Relaxed surfaces of Ru2O5 (C2/c)

Miller indices refer to the conventional cell with roughly a = 12.3 Å, b = 4.8 Å, c = 5.3 Å, beta = 101.9°. A slab's termination, or an adsorbate's site, needn't be the most stable one. Unless it was free, the lattice is the bulk crystal's, which may come from another functional.

A (100) slab with Cl added as an adsorbate (ClO40Ru16), relaxed in RPBE with the first 42 atoms held:
57
Lattice="4.7768 5.3667 0 -4.7768 5.3667 0 0 0 26.5418" pbc="T T F"
O -2.088 4.082 6.03
O 2.689 4.082 6.03
O 0.28 4.924 7.147
O 0.28 10.291 7.147
O -0.225 2.28 7.152
O -0.225 7.647 7.152
Ru -1.251 3.822 7.501
Ru -1.251 9.189 7.501
Ru -3.727 6.467 7.816
Ru 1.049 6.467 7.816
O 2.057 2.813 8.417
O -2.078 5.491 8.383
O 2.699 5.491 8.383
O 2.057 8.18 8.417
O 0.318 1.243 9.59
O -0.357 3.93 9.57
O 0.318 6.609 9.59
O -0.357 9.297 9.57
Ru 1.252 2.925 10.316
Ru -1.241 5.54 10.315
Ru 3.536 5.54 10.315
Ru 1.252 8.292 10.316
O -2.695 4.481 10.849
O 2.082 4.481 10.849
O -2.14 7.122 10.762
O 2.637 7.122 10.762
O 0.415 2.74 12.024
O -0.415 5.401 12.018
O 4.362 5.401 12.018
O 0.415 8.107 12.024
O -2.082 3.66 13.193
O 2.695 3.66 13.193
O -2.637 6.386 13.28
O 2.14 6.386 13.28
Ru 1.241 2.601 13.726
Ru -1.252 5.216 13.726
Ru 3.525 5.216 13.726
Ru 1.241 7.968 13.726
O -0.318 1.532 14.452
O 0.357 4.211 14.472
O -0.318 6.899 14.452
O 0.357 9.578 14.472
O -2.067 5.317 15.637
O 2.747 5.321 15.607
O 2.067 2.662 15.652
O 2.099 8.001 15.66
Ru -1.033 1.673 16.228
Ru -1.117 6.953 16.343
Ru -3.574 4.271 16.535
Ru 1.281 4.312 16.528
O 0.21 0.46 16.897
O -0.233 3.191 16.916
O 0.275 5.834 16.858
O -0.269 8.541 16.85
O -2.707 4.064 17.994
O 2.14 4.157 17.994
Cl -2.055 6.813 18.472

A (100) slab with Cl added as an adsorbate (ClO40Ru16), relaxed in RPBE with the first 42 atoms held:
57
Lattice="4.7768 5.3667 0 -4.7768 5.3667 0 0 0 26.5418" pbc="T T F"
O -2.088 4.082 6.03
O 2.689 4.082 6.03
O 0.28 4.924 7.147
O 0.28 10.291 7.147
O -0.225 2.28 7.152
O -0.225 7.647 7.152
Ru -1.251 3.822 7.501
Ru -1.251 9.189 7.501
Ru -3.727 6.467 7.816
Ru 1.049 6.467 7.816
O 2.057 2.813 8.417
O -2.078 5.491 8.383
O 2.699 5.491 8.383
O 2.057 8.18 8.417
O 0.318 1.243 9.59
O -0.357 3.93 9.57
O 0.318 6.609 9.59
O -0.357 9.297 9.57
Ru 1.252 2.925 10.316
Ru -1.241 5.54 10.315
Ru 3.536 5.54 10.315
Ru 1.252 8.292 10.316
O -2.695 4.481 10.849
O 2.082 4.481 10.849
O -2.14 7.122 10.762
O 2.637 7.122 10.762
O 0.415 2.74 12.024
O -0.415 5.401 12.018
O 4.362 5.401 12.018
O 0.415 8.107 12.024
O -2.082 3.66 13.193
O 2.695 3.66 13.193
O -2.637 6.386 13.28
O 2.14 6.386 13.28
Ru 1.241 2.601 13.726
Ru -1.252 5.216 13.726
Ru 3.525 5.216 13.726
Ru 1.241 7.968 13.726
O -0.318 1.532 14.452
O 0.357 4.211 14.472
O -0.318 6.899 14.452
O 0.357 9.578 14.472
O 2.084 2.648 15.614
O -2.039 5.322 15.635
O 2.717 5.289 15.609
O 2.09 8.001 15.663
Ru -1.051 1.616 16.228
Ru -1.045 7.05 16.275
Ru 1.161 4.277 16.379
Ru -3.484 4.305 16.55
O 0.248 0.462 16.884
O -0.227 3.13 16.91
O 0.217 5.841 16.895
O -0.233 8.6 16.86
O -2.642 4.088 18.025
O 2.078 4.04 18.135
Cl -2.408 7.795 18.575
